Relaxed structures from a DFT study of an N vacancy near the interface of SiO2 on GaN(1-100)

They can include metastable forms and reference structures, such as a clean host or a free molecule. Learned potentials proposed many of the starting structures, and made any amorphous part.

A periodic cell (Ga80H4N79O70Si35, charge -1), relaxed in r2SCAN:
268
Lattice="12.7344 0 0 0 10.3688 0 -0.7418 0.9081 25.2844" pbc="T T T"
N 10.878 4.762 0.422
N 10.709 9.908 0.545
Ga 10.855 2.784 0.565
N 4.562 4.846 0.643
Ga 1.363 2.842 0.69
N 7.703 4.632 0.698
N 1.38 4.804 0.684
Ga 7.717 8.038 0.694
Ga 10.917 7.99 0.677
Ga 1.343 8.106 0.676
N 1.335 10.085 0.698
Ga 4.549 2.885 0.822
Ga 4.518 8.068 0.824
Ga 7.686 2.715 0.941
N 4.56 10.021 0.859
N 7.625 10.003 0.872
N 12.461 2.305 1.531
Ga 12.477 5.485 1.52
Ga 12.248 0.343 1.642
Ga 9.327 5.394 1.552
Ga 2.954 5.484 1.621
N 9.32 7.333 1.626
Ga 9.282 0.223 1.691
Ga 2.909 0.281 1.735
N 2.935 2.235 1.687
N 9.358 2.178 1.705
Ga 6.159 5.434 1.665
N 2.901 7.424 1.698
N 6.144 7.376 1.689
N 12.523 7.464 1.68
Ga 6.099 0.272 1.846
N 6.072 2.214 1.841
Ga 12.498 2.827 3.401
N 2.986 4.753 3.444
N 9.36 4.796 3.419
N 12.528 4.792 3.37
Ga 2.927 2.787 3.521
Ga 9.36 2.84 3.505
N 6.162 4.796 3.501
Ga 2.973 7.995 3.534
Ga 6.175 7.998 3.53
Ga 9.373 7.983 3.464
N 2.983 9.949 3.529
N 9.293 9.924 3.49
Ga 6.132 2.847 3.615
Ga -0.051 8.135 3.575
N 6.14 9.945 3.618
Ga 11.037 0.264 4.077
Ga 10.974 5.443 4.342
Ga 7.766 0.228 4.448
N 1.306 2.072 4.365
N 7.766 2.191 4.444
N 10.943 2.22 4.397
Ga 1.383 5.368 4.37
Ga 4.551 5.415 4.409
Ga 7.78 5.423 4.392
N 4.577 7.359 4.443
N 7.783 7.362 4.424
N 11.002 7.398 4.377
Ga 1.261 10.358 4.389
Ga 4.533 0.229 4.477
N 4.526 2.182 4.471
N 1.464 7.267 4.5
N 10.987 9.984 6.101
Ga 1.358 2.752 6.197
Ga 10.948 2.817 6.217
N 1.378 4.715 6.217
N 7.778 4.78 6.236
N 10.951 4.782 6.196
Ga 10.984 8.035 6.204
Ga 4.558 2.82 6.28
Ga 7.778 2.825 6.265
N 4.576 4.771 6.252
Ga 1.413 7.974 6.297
Ga 4.567 7.991 6.28
Ga 7.78 8.006 6.254
N 1.417 9.921 6.306
N 4.57 9.941 6.296
N 7.775 9.956 6.274
Ga -0.202 5.399 7.141
Ga 2.962 5.391 7.145
Ga 9.38 5.422 7.143
N 9.394 7.375 7.148
Ga -0.206 10.574 7.123
Ga 9.413 10.598 7.092
N 2.961 2.166 7.155
N 6.176 2.182 7.169
N 9.367 2.185 7.176
N 12.513 2.162 7.158
Ga 6.182 5.414 7.152
N 2.993 7.34 7.243
N -0.188 7.352 7.211
N 6.176 7.363 7.179
Ga 2.979 10.583 7.19
Ga 6.175 10.592 7.164
Ga -0.214 2.814 8.969
Ga 2.968 2.815 8.967
Ga 6.18 2.827 8.991
Ga 9.358 2.821 9.007
N -0.208 4.772 8.996
N 2.969 4.77 8.989
N 6.186 4.78 8.999
N 9.368 4.774 8.993
Ga -0.168 8 9.05
Ga 6.163 8.003 9.009
Ga 9.392 8.011 8.972
N -0.2 9.946 8.983
N 2.984 9.948 9.025
N 6.165 9.952 8.993
N 9.379 9.966 8.956
Ga 2.98 8.004 9.075
N 1.376 2.156 9.862
N 4.58 2.171 9.87
N 10.943 2.187 9.941
Ga 1.381 5.436 9.909
Ga 4.573 5.424 9.878
Ga 7.787 5.396 9.929
Ga 10.944 5.399 9.944
N 7.789 7.349 9.862
Ga 1.386 10.56 9.925
Ga 4.574 10.579 9.919
Ga 7.768 10.612 9.857
Ga 10.959 10.596 9.895
N 7.758 2.199 9.952
N 4.575 7.373 9.999
N 10.966 7.352 9.953
N 1.414 7.381 10.089
Ga 1.385 2.855 11.632
Ga 7.791 8.025 11.642
Ga 4.562 2.835 11.662
N 1.371 4.819 11.725
N 4.574 4.792 11.687
N 4.55 9.948 11.744
N 10.959 9.942 11.72
N 7.742 9.971 11.667
Ga 7.728 2.823 11.807
Ga 10.951 2.837 11.77
N 7.8 4.766 11.798
N 10.918 4.784 11.804
Ga 10.969 7.993 11.767
N 1.395 9.919 11.76
Ga 4.593 8.014 11.853
Ga 1.421 8 12.011
N 2.959 2.216 12.521
N -0.156 2.135 12.614
N 9.349 2.138 12.645
N 6.27 7.326 12.621
Ga 9.341 10.573 12.589
N 6.104 2.133 12.725
Ga 2.994 5.403 12.658
Ga 6.162 5.369 12.651
N 9.336 7.411 12.655
Ga -0.193 10.534 12.686
Ga 6.156 10.538 12.666
Ga 2.97 10.602 12.718
Ga -0.204 5.355 12.752
Ga 9.356 5.43 12.806
N -0.232 7.31 12.913
N 3.116 7.36 13.119
H 9.379 2.413 13.629
Si 0.041 2.747 14.243
Si 2.898 2.853 14.161
O 2.888 4.44 14.164
O 5.996 4.406 14.188
O 6.122 9.535 14.197
O 9.18 9.767 14.191
H 2.884 10.274 14.196
Si 5.762 2.833 14.324
O -0.187 4.329 14.26
Si 6.393 7.961 14.264
Si 9.234 8.171 14.259
O -0.22 9.609 14.271
Si 12.163 8.067 14.513
O 9.479 5.028 14.587
O 1.513 2.288 14.785
O 4.278 2.346 14.82
Si 3.646 7.481 14.893
O 7.848 7.592 14.903
O 5.226 7.083 14.964
O 10.619 7.744 14.951
O 11.653 1.91 15.055
O 6.672 2.155 15.439
O 3.691 8.918 15.695
O 0.182 7.381 15.76
O 2.863 6.449 15.856
Si 9.372 4.712 16.159
O 7.904 4.152 16.512
Si 11.374 2.287 16.598
O 10.39 3.536 16.602
Si 7.272 2.717 16.823
O 8.261 1.503 17.131
O 9.633 5.876 17.247
O 0.047 2.709 17.257
Si 3.898 9.173 17.3
O 10.782 1.035 17.427
Si 0.105 7.596 17.378
Si 2.792 6.423 17.487
O 0.413 9.174 17.573
O 2.798 10.307 17.673
O 1.249 6.592 17.944
O 3.632 7.718 17.983
O 5.287 9.645 18.014
O 6.298 2.966 18.072
Si 9.358 1.101 18.202
O 3.431 5.104 18.161
O 11.483 7.316 18.186
Si 1.439 9.992 18.5
Si 10.12 6.561 18.622
Si 0.438 2.509 18.811
O 8.99 10.055 18.803
O 0.807 0.969 19.086
O 1.664 3.457 19.11
O 8.923 7.533 19.101
O 9.406 2.277 19.318
O 4.171 2.841 19.426
Si 3.111 4.045 19.356
Si 5.757 2.58 19.537
Si 5.619 9.868 19.615
O 11.951 2.97 19.741
O 1.828 8.999 19.689
O 6.058 1.035 19.848
Si 8.536 8.91 19.83
O 10.444 5.646 19.943
O 6.921 8.983 20.055
Si 10.598 2.42 20.414
O 4.288 9.61 20.527
O 6.424 3.437 20.744
O 3.096 4.728 20.808
O 10.902 0.915 20.889
Si 2.897 8.816 20.872
O 3.326 7.283 20.971
O 8.171 5.367 21.14
O 5.468 5.821 21.227
O 9.426 9.093 21.182
Si 9.771 5.116 21.334
O 10.103 3.529 21.474
Si 6.705 4.813 21.547
Si 3.873 5.91 21.553
O 12.039 9.009 21.811
Si 10.696 9.937 21.769
O 2.023 9.217 22.16
O 10.339 5.805 22.719
Si 0.55 9.33 22.844
O 3.469 5.794 23.125
O 6.74 4.707 23.164
O 10.421 10.501 23.237
O 0.22 10.9 23.182
O 8.087 11.115 23.736
O 2.513 0.885 23.928
O 8.264 6.659 23.946
O 5.316 11.084 23.88
Si 9.873 6.522 24.12
O 5.615 6.822 24.115
Si 9.622 1.085 24.228
O 0.552 8.473 24.209
Si 0.982 1.314 24.35
O 9.964 2.657 24.331
Si 6.903 5.885 24.258
O 0.716 2.887 24.376
Si 4.026 6.631 24.386
O 10.452 7.978 24.387
Si 6.755 1.197 24.52
Si 3.933 1.309 24.535
O 3.47 8.114 24.528
H 7.022 8.742 24.47
O 3.978 2.906 24.552
O 6.813 2.77 24.661
H 0.676 6.075 25.012

A periodic cell (Ga80H4N79O70Si35, charge -1), relaxed in r2SCAN:
268
Lattice="12.7344 0 0 0 10.3688 0 -0.7418 0.9081 25.2844" pbc="T T T"
N 10.891 4.633 0.392
N 1.522 9.974 0.533
Ga 10.933 2.644 0.615
N 4.574 4.829 0.628
Ga 10.929 7.883 0.594
Ga 1.406 7.989 0.555
N 10.807 9.829 0.58
Ga 1.392 2.689 0.72
N 1.41 4.648 0.672
N 7.71 4.594 0.701
Ga 7.753 8.007 0.706
Ga 4.589 2.867 0.819
Ga 4.549 8.051 0.818
N 4.617 10.006 0.849
N 7.72 9.977 0.927
Ga 7.747 2.682 0.967
Ga 12.488 5.346 1.428
Ga 9.349 5.344 1.54
N 12.555 7.251 1.461
N 12.516 2.03 1.627
Ga 2.957 5.456 1.595
N 9.354 7.293 1.625
Ga 12.538 10.334 1.552
Ga 9.398 0.19 1.749
Ga 2.953 0.253 1.72
N 9.416 2.139 1.744
N 2.992 2.205 1.707
Ga 6.171 5.422 1.657
N 2.918 7.401 1.67
N 6.165 7.366 1.69
N 6.118 2.203 1.845
Ga 6.155 0.263 1.85
Ga 12.542 8.155 3.205
N 12.506 4.772 3.324
Ga 12.513 2.809 3.431
N 2.966 4.826 3.44
N 9.357 4.791 3.418
Ga 9.384 2.831 3.533
Ga 2.961 2.861 3.517
N 6.154 4.812 3.502
Ga 6.163 8.017 3.526
Ga 9.399 8.006 3.461
Ga 2.901 8.059 3.497
Ga 6.152 2.855 3.617
N 2.84 10.014 3.55
N 6.152 9.966 3.633
N 9.486 9.965 3.574
Ga 1.326 5.471 4.312
Ga 10.974 5.462 4.317
N 11.021 7.427 4.349
N 10.951 2.245 4.445
N 1.371 2.266 4.411
Ga 7.781 5.448 4.379
Ga 4.54 5.468 4.393
N 1.3 7.438 4.375
N 4.527 7.417 4.417
N 7.784 7.397 4.413
Ga 7.829 0.24 4.452
Ga 1.109 0.301 4.495
Ga 4.488 0.26 4.458
Ga 11.211 0.282 4.506
N 4.538 2.215 4.467
N 7.781 2.201 4.455
Ga 1.363 2.881 6.231
N 1.36 4.84 6.188
N 4.559 4.822 6.238
N 7.765 4.812 6.229
N 10.943 4.836 6.194
Ga 1.359 8.05 6.233
Ga 10.972 8.042 6.213
Ga 4.552 2.866 6.273
Ga 7.772 2.856 6.27
Ga 10.943 2.877 6.252
Ga 4.541 8.045 6.259
Ga 7.768 8.037 6.25
N 1.389 9.987 6.328
N 4.545 9.993 6.284
N 7.765 9.987 6.286
N 10.934 9.978 6.339
Ga 2.949 5.463 7.13
Ga 6.167 5.454 7.141
Ga 9.361 5.453 7.144
Ga 12.519 5.465 7.147
Ga 2.961 0.27 7.192
Ga 6.153 0.265 7.153
Ga 9.354 0.266 7.188
N 2.954 2.229 7.161
N 6.165 2.223 7.169
N 9.355 2.226 7.2
N 12.521 2.224 7.177
N -0.197 7.407 7.215
N 2.95 7.41 7.198
N 6.15 7.405 7.163
N 9.373 7.399 7.152
Ga -0.204 10.626 7.213
Ga -0.224 2.864 8.992
Ga 2.962 2.866 8.972
Ga 6.167 2.867 8.991
Ga 9.342 2.864 9.028
N -0.221 4.821 8.998
N 2.953 4.824 8.974
N 6.171 4.821 8.99
N 9.354 4.814 8.998
Ga 6.144 8.044 8.998
Ga 9.374 8.046 8.98
N -0.205 9.992 9.05
N 2.968 9.997 9.028
N 6.146 9.994 8.99
N 9.342 9.999 9.028
Ga -0.18 8.047 9.059
Ga 2.955 8.053 9.051
N 1.373 2.204 9.871
N 4.569 2.212 9.872
Ga 7.769 5.435 9.929
Ga 10.93 5.441 9.949
Ga 1.369 5.483 9.907
Ga 4.559 5.468 9.869
N 7.765 7.387 9.862
Ga 4.559 10.62 9.922
Ga 10.939 10.635 9.934
Ga 7.731 10.651 9.891
N 7.738 2.239 9.963
N 10.93 2.227 9.956
N 4.551 7.417 9.981
N 10.951 7.394 9.959
Ga 1.387 10.607 9.96
N 1.403 7.425 10.088
Ga 1.379 2.895 11.639
Ga 7.773 8.061 11.645
Ga 4.552 2.872 11.663
N 4.562 4.829 11.679
N 1.358 4.857 11.722
N 4.535 9.983 11.747
N 7.717 10.005 11.695
Ga 7.712 2.86 11.816
Ga 10.938 2.873 11.784
N 7.785 4.803 11.797
N 10.906 4.821 11.807
Ga 4.575 8.049 11.842
Ga 10.954 8.031 11.776
N 1.389 9.957 11.788
N 10.943 9.979 11.755
Ga 1.41 8.036 12.015
N 2.953 2.253 12.527
N -0.161 2.171 12.616
Ga 2.982 5.436 12.647
Ga 6.147 5.404 12.65
N 6.249 7.36 12.616
Ga 9.32 10.609 12.614
N 6.086 2.166 12.725
N 9.334 2.175 12.657
N 9.318 7.444 12.658
Ga -0.203 10.566 12.713
Ga 2.965 10.639 12.736
Ga 6.133 10.569 12.685
Ga -0.216 5.391 12.753
Ga 9.34 5.462 12.806
N -0.245 7.344 12.915
N 3.101 7.387 13.113
H 9.36 2.459 13.639
Si 0.037 2.784 14.242
Si 2.895 2.892 14.165
O 5.997 4.438 14.188
O 2.884 4.479 14.156
O 6.094 9.558 14.212
O 9.159 9.795 14.212
H 2.901 10.329 14.218
Si 5.756 2.866 14.324
O -0.197 4.365 14.262
Si 6.372 7.984 14.264
Si 9.215 8.199 14.265
O -0.224 9.631 14.293
Si 12.149 8.089 14.521
O 9.461 5.025 14.58
O 1.508 2.33 14.789
O 4.273 2.391 14.833
Si 3.629 7.485 14.885
O 7.828 7.612 14.901
O 11.652 1.931 15.04
O 5.211 7.092 14.957
O 10.602 7.767 14.952
O 6.678 2.162 15.414
O 3.671 8.924 15.677
O 0.16 7.381 15.763
O 2.852 6.453 15.854
Si 9.366 4.706 16.152
O 7.908 4.133 16.521
Si 11.371 2.285 16.587
O 10.386 3.533 16.599
Si 7.277 2.693 16.81
O 8.252 1.462 17.107
O 9.634 5.879 17.226
O 0.042 2.706 17.25
Si 3.896 9.175 17.278
O 10.783 1.018 17.393
Si 0.095 7.595 17.381
Si 2.79 6.425 17.485
O 0.391 9.178 17.566
O 2.796 10.306 17.653
O 1.248 6.601 17.944
O 3.639 7.721 17.966
O 5.295 9.641 17.976
O 6.298 2.932 18.055
Si 9.359 1.054 18.168
O 3.42 5.106 18.169
O 11.484 7.293 18.205
Si 1.435 9.995 18.478
Si 10.121 6.524 18.619
Si 0.429 2.509 18.805
O 9.027 9.994 18.761
O 0.82 0.974 19.075
O 1.629 3.486 19.119
O 8.928 7.485 19.125
O 9.393 2.213 19.299
O 4.135 2.783 19.337
Si 3.104 4.017 19.34
Si 5.722 2.546 19.504
Si 5.632 9.838 19.58
O 11.926 2.938 19.727
O 1.826 8.993 19.656
O 6.038 1.009 19.837
Si 8.554 8.882 19.819
O 10.422 5.567 19.915
O 6.94 8.969 20.021
Si 10.582 2.364 20.396
O 4.312 9.53 20.486
O 6.35 3.42 20.718
O 3.162 4.634 20.821
O 3.291 7.193 20.848
Si 2.916 8.745 20.804
O 10.905 0.875 20.891
O 8.152 5.297 21.149
O 5.481 5.838 21.212
O 9.428 9.078 21.181
Si 9.753 5.04 21.309
O 10.066 3.453 21.46
Si 6.671 4.777 21.537
Si 3.882 5.879 21.52
O 12.071 8.968 21.732
Si 10.724 9.888 21.758
O 2.081 9.118 22.119
O 10.356 5.71 22.682
Si 0.595 9.264 22.755
O 3.473 5.815 23.093
O 0.345 10.853 23.071
O 6.651 4.64 23.155
O 10.529 10.423 23.257
O 2.67 0.883 23.799
O 8.194 11.036 23.782
O 8.264 6.52 23.908
O 5.44 11.063 23.917
Si 9.87 6.398 24.083
O 5.631 6.797 24.123
O 0.555 8.38 24.096
Si 1.129 1.255 24.233
Si 9.732 1.008 24.257
O 10.084 2.574 24.348
Si 6.884 5.807 24.252
O 10.393 7.88 24.298
O 0.809 2.818 24.362
Si 4.039 6.62 24.371
Si 4.039 1.293 24.52
O 3.49 8.106 24.52
H 7.058 8.704 24.482
Si 6.877 1.161 24.564
O 4.086 2.889 24.559
O 6.976 2.735 24.681
H 0.701 5.861 24.98

A periodic cell (Ga80H4N79O70Si35, net moment 1 μB), relaxed in r2SCAN:
268
Lattice="12.7344 0 0 0 10.3688 0 -0.7418 0.9081 25.2844" pbc="T T T"
N 10.898 4.68 0.407
N 1.507 10.013 0.549
Ga 10.914 2.703 0.598
N 4.576 4.844 0.631
Ga 10.927 7.919 0.622
Ga 1.411 8.028 0.578
N 10.827 9.867 0.602
Ga 1.409 2.76 0.691
N 7.715 4.611 0.701
N 1.402 4.717 0.668
Ga 7.748 8.019 0.702
Ga 4.598 2.886 0.812
Ga 4.555 8.064 0.814
N 4.62 10.019 0.842
N 7.717 9.989 0.921
Ga 7.741 2.7 0.957
Ga 12.534 0.136 1.438
Ga 9.345 5.36 1.544
Ga 12.485 5.401 1.452
N 12.554 7.346 1.538
N 12.519 2.117 1.589
Ga 2.967 5.477 1.596
N 9.353 7.309 1.629
Ga 9.378 0.212 1.738
Ga 2.971 0.28 1.706
N 2.988 2.23 1.693
N 9.416 2.156 1.735
Ga 6.174 5.431 1.657
N 2.921 7.421 1.676
N 6.166 7.376 1.691
Ga 6.155 0.272 1.846
N 6.119 2.211 1.841
N 12.508 4.785 3.335
Ga 12.538 8.069 3.342
Ga 12.515 2.822 3.416
N 2.967 4.822 3.439
N 9.358 4.785 3.421
Ga 9.383 2.827 3.528
Ga 2.965 2.859 3.51
N 6.156 4.811 3.5
Ga 2.926 8.047 3.502
Ga 6.163 8.012 3.528
Ga 9.375 7.992 3.466
N 2.88 10.005 3.527
Ga 6.153 2.858 3.616
N 6.152 9.963 3.624
N 9.446 9.952 3.553
Ga 1.341 5.449 4.331
Ga 10.962 5.439 4.337
Ga 1.22 0.265 4.449
N 1.357 2.227 4.391
N 10.969 2.204 4.424
Ga 7.777 5.437 4.389
Ga 4.546 5.458 4.401
N 1.328 7.42 4.4
N 4.533 7.407 4.422
N 7.779 7.386 4.418
N 10.994 7.408 4.376
Ga 7.806 0.238 4.458
Ga 11.102 0.241 4.461
Ga 4.512 0.258 4.463
N 4.536 2.211 4.462
N 7.784 2.196 4.451
Ga 10.946 2.85 6.249
Ga 1.362 2.855 6.23
N 1.363 4.814 6.188
N 4.561 4.809 6.239
N 7.765 4.799 6.231
N 10.942 4.808 6.195
Ga 10.966 8.021 6.242
Ga 7.771 2.844 6.274
Ga 4.554 2.855 6.277
Ga 1.367 8.03 6.259
Ga 4.546 8.031 6.269
Ga 7.765 8.023 6.261
N 1.378 9.977 6.282
N 4.545 9.981 6.279
N 7.765 9.974 6.282
N 10.946 9.966 6.295
Ga 2.953 5.445 7.14
N 2.952 2.212 7.153
N 6.165 2.208 7.166
N 9.36 2.208 7.191
N 12.522 2.205 7.17
Ga 6.167 5.44 7.151
Ga 9.36 5.433 7.155
Ga 12.52 5.441 7.154
N -0.196 7.388 7.217
N 2.953 7.394 7.203
N 6.151 7.391 7.167
N 9.371 7.383 7.158
Ga -0.204 10.615 7.203
Ga 2.959 10.625 7.187
Ga 6.153 10.619 7.162
Ga 9.357 10.62 7.183
Ga -0.223 2.846 8.996
Ga 2.961 2.849 8.976
Ga 9.344 2.846 9.031
Ga 6.168 2.851 8.996
N -0.22 4.803 8.997
N 2.954 4.806 8.974
N 6.172 4.804 8.992
N 9.356 4.796 8.999
Ga 6.145 8.027 9.009
Ga 9.373 8.027 8.992
N -0.204 9.974 9.029
N 2.962 9.98 9.013
N 6.147 9.977 8.988
N 9.35 9.982 9.012
Ga -0.178 8.027 9.071
Ga 2.957 8.035 9.063
N 1.372 2.186 9.869
N 4.568 2.195 9.87
Ga 7.769 5.417 9.938
Ga 1.371 5.465 9.915
Ga 4.559 5.451 9.878
N 7.766 7.369 9.864
Ga 4.556 10.603 9.922
Ga 7.735 10.634 9.89
Ga 10.943 10.618 9.932
N 7.741 2.221 9.959
N 10.933 2.209 9.953
Ga 10.93 5.423 9.957
N 4.552 7.4 9.984
N 10.953 7.376 9.96
Ga 1.385 10.59 9.959
N 1.403 7.408 10.089
Ga 1.379 2.878 11.645
Ga 4.553 2.854 11.668
N 1.36 4.84 11.724
N 4.562 4.812 11.681
Ga 7.774 8.043 11.652
N 4.534 9.967 11.741
N 7.721 9.988 11.688
N 10.946 9.961 11.747
Ga 7.713 2.843 11.82
Ga 10.94 2.856 11.789
N 7.786 4.785 11.799
N 10.907 4.804 11.809
Ga 10.957 8.012 11.784
N 1.389 9.94 11.781
Ga 4.575 8.032 11.852
Ga 1.413 8.02 12.028
N 2.952 2.235 12.527
N -0.161 2.154 12.618
N 6.251 7.342 12.617
Ga 9.323 10.592 12.612
N 6.088 2.149 12.725
N 9.335 2.157 12.655
Ga 2.983 5.42 12.657
Ga 6.147 5.387 12.656
N 9.32 7.428 12.659
Ga -0.202 10.552 12.712
Ga 2.964 10.623 12.736
Ga 6.134 10.553 12.682
Ga -0.215 5.375 12.759
Ga 9.341 5.446 12.814
N -0.243 7.328 12.918
N 3.101 7.373 13.117
H 9.361 2.437 13.638
Si 2.895 2.872 14.169
O 5.994 4.419 14.188
O 2.884 4.46 14.161
O 6.095 9.542 14.205
O 9.161 9.78 14.208
H 2.897 10.298 14.214
Si 0.037 2.766 14.25
Si 5.758 2.847 14.329
O -0.193 4.348 14.264
Si 6.373 7.969 14.267
Si 9.218 8.184 14.268
O -0.223 9.617 14.288
Si 12.152 8.076 14.526
O 9.462 5.024 14.586
O 1.509 2.308 14.789
O 4.275 2.366 14.83
Si 3.632 7.477 14.898
O 7.83 7.599 14.902
O 5.212 7.078 14.956
O 10.605 7.753 14.953
O 11.649 1.921 15.051
O 6.68 2.15 15.422
O 3.681 8.917 15.688
O 0.167 7.375 15.766
O 2.855 6.445 15.863
Si 9.361 4.705 16.16
O 7.901 4.132 16.519
Si 11.37 2.288 16.596
O 10.381 3.533 16.603
Si 7.275 2.692 16.818
O 8.254 1.466 17.123
O 9.622 5.877 17.239
O 0.04 2.718 17.256
Si 3.898 9.173 17.291
O 10.785 1.026 17.413
Si 0.1 7.591 17.385
Si 2.79 6.421 17.496
O 0.4 9.173 17.569
O 2.798 10.306 17.661
O 1.248 6.595 17.952
O 3.635 7.72 17.978
O 5.294 9.64 17.995
O 6.297 2.932 18.063
Si 9.361 1.066 18.187
O 3.426 5.105 18.181
O 11.482 7.296 18.2
Si 1.435 9.997 18.482
Si 10.121 6.534 18.623
Si 0.429 2.512 18.809
O 9.03 10.011 18.792
O 0.811 0.974 19.073
O 1.636 3.479 19.128
O 8.934 7.498 19.138
O 9.396 2.23 19.316
O 4.143 2.788 19.364
Si 3.107 4.016 19.35
Si 5.73 2.551 19.516
Si 5.633 9.844 19.597
O 11.933 2.945 19.741
O 1.822 9.006 19.674
Si 8.553 8.891 19.836
O 6.045 1.014 19.855
O 10.432 5.585 19.925
O 6.939 8.973 20.043
Si 10.586 2.383 20.409
O 4.311 9.542 20.508
O 6.368 3.428 20.728
O 3.156 4.642 20.831
Si 2.914 8.756 20.817
O 10.899 0.895 20.922
O 3.291 7.205 20.867
O 8.161 5.321 21.158
O 5.482 5.843 21.223
O 9.425 9.086 21.205
Si 9.761 5.062 21.315
O 10.077 3.477 21.477
Si 6.681 4.79 21.538
Si 3.881 5.885 21.522
O 12.066 8.976 21.756
Si 10.72 9.9 21.77
O 2.078 9.122 22.14
O 10.355 5.741 22.697
Si 0.592 9.276 22.769
O 3.479 5.817 23.102
O 0.34 10.869 23.082
O 6.678 4.668 23.163
O 10.536 10.428 23.281
O 2.664 0.897 23.811
O 8.204 11.047 23.798
O 8.271 6.578 23.934
O 5.441 11.074 23.911
Si 9.878 6.441 24.089
O 5.634 6.822 24.134
O 0.547 8.412 24.13
Si 1.127 1.286 24.224
Si 9.739 1.032 24.255
Si 6.894 5.841 24.25
O 10.431 7.908 24.342
O 10.098 2.594 24.354
O 0.804 2.846 24.355
Si 4.041 6.634 24.368
Si 4.042 1.308 24.512
O 3.482 8.116 24.525
H 7.062 8.727 24.479
Si 6.875 1.175 24.558
O 4.088 2.904 24.555
O 6.977 2.747 24.676
H 0.693 5.95 24.982
